Relaxed structures: monolayer ZrNCl on Os(10-10)

The learned potential PET-MAD placed the sheet on the contact. DFT then relaxed the sheet and the contact's outer planes.

The sheet on a slab of the contact (Cl20N20Os72Zr20), relaxed in r2SCAN+rVV10:
132
Lattice="-7.2073 0 0 -1.8018 -15.6043 0 0 0 30.5864" pbc="T T F"
Os -7.608 -13.87 7.096
Os -2.603 -12.137 7.096
Os -4.805 -10.403 7.096
Os -7.007 -8.669 7.096
Os -2.002 -6.935 7.096
Os -4.204 -5.201 7.096
Os -6.407 -3.468 7.096
Os -1.401 -1.734 7.096
Os -3.604 0 7.096
Os -2.903 -14.737 7.688
Os -5.105 -13.003 7.688
Os -7.307 -11.27 7.688
Os -2.302 -9.536 7.688
Os -4.505 -7.802 7.688
Os -6.707 -6.068 7.688
Os -1.702 -4.335 7.688
Os -3.904 -2.601 7.688
Os -6.106 -0.867 7.688
Os -6.507 -14.737 9.252
Os -1.502 -13.003 9.252
Os -3.704 -11.27 9.252
Os -5.906 -9.536 9.252
Os -0.901 -7.802 9.252
Os -3.103 -6.068 9.252
Os -5.305 -4.335 9.252
Os -0.3 -2.601 9.252
Os -2.502 -0.867 9.252
Os -4.004 -13.87 9.982
Os -6.206 -12.137 9.982
Os -1.201 -10.403 9.982
Os -3.403 -8.669 9.982
Os -5.606 -6.935 9.982
Os -0.601 -5.201 9.982
Os -2.803 -3.468 9.982
Os -5.005 -1.734 9.982
Os 0 0 9.982
Os -7.608 -13.87 11.633
Os -2.603 -12.137 11.633
Os -4.805 -10.403 11.633
Os -7.007 -8.669 11.633
Os -2.002 -6.935 11.633
Os -4.204 -5.201 11.633
Os -6.407 -3.468 11.633
Os -1.401 -1.734 11.633
Os -3.604 0 11.633
Os -2.903 -14.737 12.375
Os -5.105 -13.003 12.375
Os -7.307 -11.27 12.375
Os -2.302 -9.536 12.375
Os -4.505 -7.802 12.375
Os -6.707 -6.068 12.375
Os -1.702 -4.335 12.375
Os -3.904 -2.601 12.375
Os -6.106 -0.867 12.375
Os -6.507 -14.744 13.919
Os -8.697 -13.006 13.904
Os -3.695 -11.263 13.918
Os -5.883 -9.55 13.908
Os -8.098 -7.805 13.904
Os -3.118 -6.055 13.91
Os -5.306 -4.346 13.914
Os -0.323 -2.596 13.906
Os -2.519 -0.858 13.914
Os -1.805 -15.589 14.513
Os -3.993 -13.865 14.514
Os -6.2 -12.134 14.51
Os -8.399 -10.428 14.542
Os -2.799 -3.448 14.528
Os -5.043 -1.76 14.54
Os -3.361 -8.624 14.553
Os -5.631 -6.985 14.55
Os -0.604 -5.191 14.555
Cl -8.005 -11.104 17.134
Cl -2.578 -14.363 17.183
Cl -2.639 -8.122 17.17
Cl -6.108 -7.979 17.191
Cl -0.717 -4.978 17.158
Cl -6.005 -1.815 17.179
Cl -6.124 -14.313 17.296
Cl -4.36 -11.218 17.293
Cl -4.316 -4.946 17.309
Cl -2.504 -1.901 17.273
Zr -7.907 -15.351 19.087
Zr -4.323 -15.374 19.095
Zr -6.122 -12.245 19.088
Zr -2.553 -12.229 19.087
Zr -7.959 -9.109 19.073
Zr -4.352 -9.123 19.079
Zr -6.128 -5.996 19.081
Zr -2.556 -5.997 19.09
Zr -4.31 -2.889 19.097
Zr -0.721 -2.872 19.094
N -7.951 -13.256 19.48
N -4.327 -13.295 19.523
N -2.54 -10.152 19.506
N -6.17 -10.149 19.483
N -7.956 -7.031 19.476
N -4.341 -7.049 19.521
N -6.138 -3.909 19.502
N -2.499 -3.93 19.525
N -4.318 -0.804 19.526
N -0.694 -0.796 19.496
N -4.312 -15.369 21.245
N -7.917 -15.345 21.234
N -6.134 -12.236 21.228
N -2.535 -12.233 21.237
N -7.952 -9.111 21.227
N -4.353 -9.127 21.235
N -6.148 -6 21.233
N -2.542 -6.005 21.243
N -4.323 -2.887 21.248
N -0.72 -2.87 21.246
Zr -7.938 -13.269 21.677
Zr -4.329 -13.282 21.692
Zr -6.152 -10.154 21.676
Zr -2.544 -10.153 21.685
Zr -7.948 -7.037 21.677
Zr -4.346 -7.043 21.691
Zr -6.131 -3.919 21.687
Zr -2.521 -3.922 21.699
Zr -4.318 -0.799 21.693
Zr -0.708 -0.793 21.688
Cl -6.126 -14.313 23.49
Cl -2.517 -14.313 23.491
Cl -7.939 -11.195 23.485
Cl -4.343 -11.199 23.49
Cl -6.151 -8.083 23.489
Cl -2.542 -8.084 23.491
Cl -4.34 -4.966 23.498
Cl -0.729 -4.961 23.495
Cl -6.124 -1.83 23.494
Cl -2.519 -1.837 23.499

The sheet on a slab of the contact (Cl20N20Os90Zr20), relaxed in r2SCAN+rVV10:
150
Lattice="-7.2073 0 0 -1.8018 -15.6043 0 0 0 32.9283" pbc="T T F"
Os -6.507 -14.737 7.095
Os -1.502 -13.003 7.095
Os -3.704 -11.27 7.095
Os -5.906 -9.536 7.095
Os -0.901 -7.802 7.095
Os -3.103 -6.068 7.095
Os -5.305 -4.335 7.095
Os -0.3 -2.601 7.095
Os -2.502 -0.867 7.095
Os -4.004 -13.87 7.689
Os -6.206 -12.137 7.689
Os -1.201 -10.403 7.689
Os -3.403 -8.669 7.689
Os -5.606 -6.935 7.689
Os -0.601 -5.201 7.689
Os -2.803 -3.468 7.689
Os -5.005 -1.734 7.689
Os 0 0 7.689
Os -7.608 -13.87 9.254
Os -2.603 -12.137 9.254
Os -4.805 -10.403 9.254
Os -7.007 -8.669 9.254
Os -2.002 -6.935 9.254
Os -4.204 -5.201 9.254
Os -6.407 -3.468 9.254
Os -1.401 -1.734 9.254
Os -3.604 0 9.254
Os -2.903 -14.737 10
Os -5.105 -13.003 10
Os -7.307 -11.27 10
Os -2.302 -9.536 10
Os -4.505 -7.802 10
Os -6.707 -6.068 10
Os -1.702 -4.335 10
Os -3.904 -2.601 10
Os -6.106 -0.867 10
Os -6.507 -14.737 11.597
Os -1.502 -13.003 11.597
Os -3.704 -11.27 11.597
Os -5.906 -9.536 11.597
Os -0.901 -7.802 11.597
Os -3.103 -6.068 11.597
Os -5.305 -4.335 11.597
Os -0.3 -2.601 11.597
Os -2.502 -0.867 11.597
Os -4.004 -13.87 12.336
Os -6.206 -12.137 12.336
Os -1.201 -10.403 12.336
Os -3.403 -8.669 12.336
Os -5.606 -6.935 12.336
Os -0.601 -5.201 12.336
Os -2.803 -3.468 12.336
Os -5.005 -1.734 12.336
Os 0 0 12.336
Os -7.608 -13.87 13.939
Os -2.603 -12.137 13.939
Os -4.805 -10.403 13.939
Os -7.007 -8.669 13.939
Os -2.002 -6.935 13.939
Os -4.204 -5.201 13.939
Os -6.407 -3.468 13.939
Os -1.401 -1.734 13.939
Os -3.604 0 13.939
Os -2.903 -14.737 14.689
Os -5.105 -13.003 14.689
Os -7.307 -11.27 14.689
Os -2.302 -9.536 14.689
Os -4.505 -7.802 14.689
Os -6.707 -6.068 14.689
Os -1.702 -4.335 14.689
Os -3.904 -2.601 14.689
Os -6.106 -0.867 14.689
Os -6.508 -14.746 16.238
Os -8.697 -13.005 16.224
Os -3.693 -11.26 16.236
Os -5.884 -9.548 16.226
Os -8.098 -7.804 16.222
Os -3.118 -6.056 16.227
Os -5.307 -4.347 16.231
Os -0.323 -2.598 16.224
Os -2.518 -0.858 16.233
Os -1.807 -15.592 16.832
Os -3.995 -13.866 16.831
Os -6.199 -12.135 16.828
Os -2.802 -3.451 16.846
Os -8.395 -10.425 16.861
Os -3.368 -8.632 16.871
Os -5.624 -6.975 16.867
Os -0.607 -5.193 16.875
Os -5.038 -1.756 16.856
Cl -2.571 -14.362 19.529
Cl -8.007 -11.117 19.471
Cl -2.633 -8.122 19.505
Cl -6.116 -8 19.53
Cl -0.718 -4.985 19.489
Cl -6.025 -1.826 19.521
Cl -6.128 -14.322 19.625
Cl -4.362 -11.224 19.622
Cl -4.32 -4.955 19.635
Cl -2.509 -1.899 19.604
Zr -7.912 -15.358 21.418
Zr -4.326 -15.38 21.425
Zr -6.126 -12.252 21.416
Zr -2.554 -12.237 21.416
Zr -7.96 -9.117 21.402
Zr -4.354 -9.131 21.407
Zr -6.132 -6.005 21.409
Zr -2.558 -6.004 21.416
Zr -4.315 -2.896 21.425
Zr -0.723 -2.878 21.422
N -7.953 -13.263 21.816
N -6.172 -10.158 21.817
N -2.543 -10.158 21.837
N -7.959 -7.037 21.809
N -6.141 -3.919 21.834
N -0.7 -0.802 21.831
N -4.33 -13.3 21.855
N -4.344 -7.056 21.85
N -2.503 -3.936 21.853
N -4.323 -0.811 21.858
N -7.921 -15.353 23.566
N -4.316 -15.376 23.576
N -6.136 -12.243 23.56
N -2.537 -12.24 23.569
N -7.954 -9.118 23.557
N -4.354 -9.133 23.564
N -6.15 -6.008 23.562
N -2.545 -6.011 23.572
N -4.326 -2.895 23.576
N -0.723 -2.878 23.575
Zr -7.94 -13.276 24.009
Zr -4.333 -13.288 24.024
Zr -6.154 -10.161 24.008
Zr -2.547 -10.161 24.015
Zr -4.348 -7.05 24.02
Zr -7.951 -7.044 24.008
Zr -6.134 -3.927 24.017
Zr -2.524 -3.929 24.027
Zr -4.322 -0.806 24.024
Zr -0.712 -0.8 24.019
Cl -6.13 -14.32 25.822
Cl -2.521 -14.321 25.823
Cl -7.942 -11.202 25.816
Cl -4.345 -11.205 25.821
Cl -6.153 -8.089 25.819
Cl -2.545 -8.091 25.821
Cl -4.342 -4.973 25.827
Cl -0.733 -4.969 25.824
Cl -6.127 -1.839 25.824
Cl -2.523 -1.845 25.829
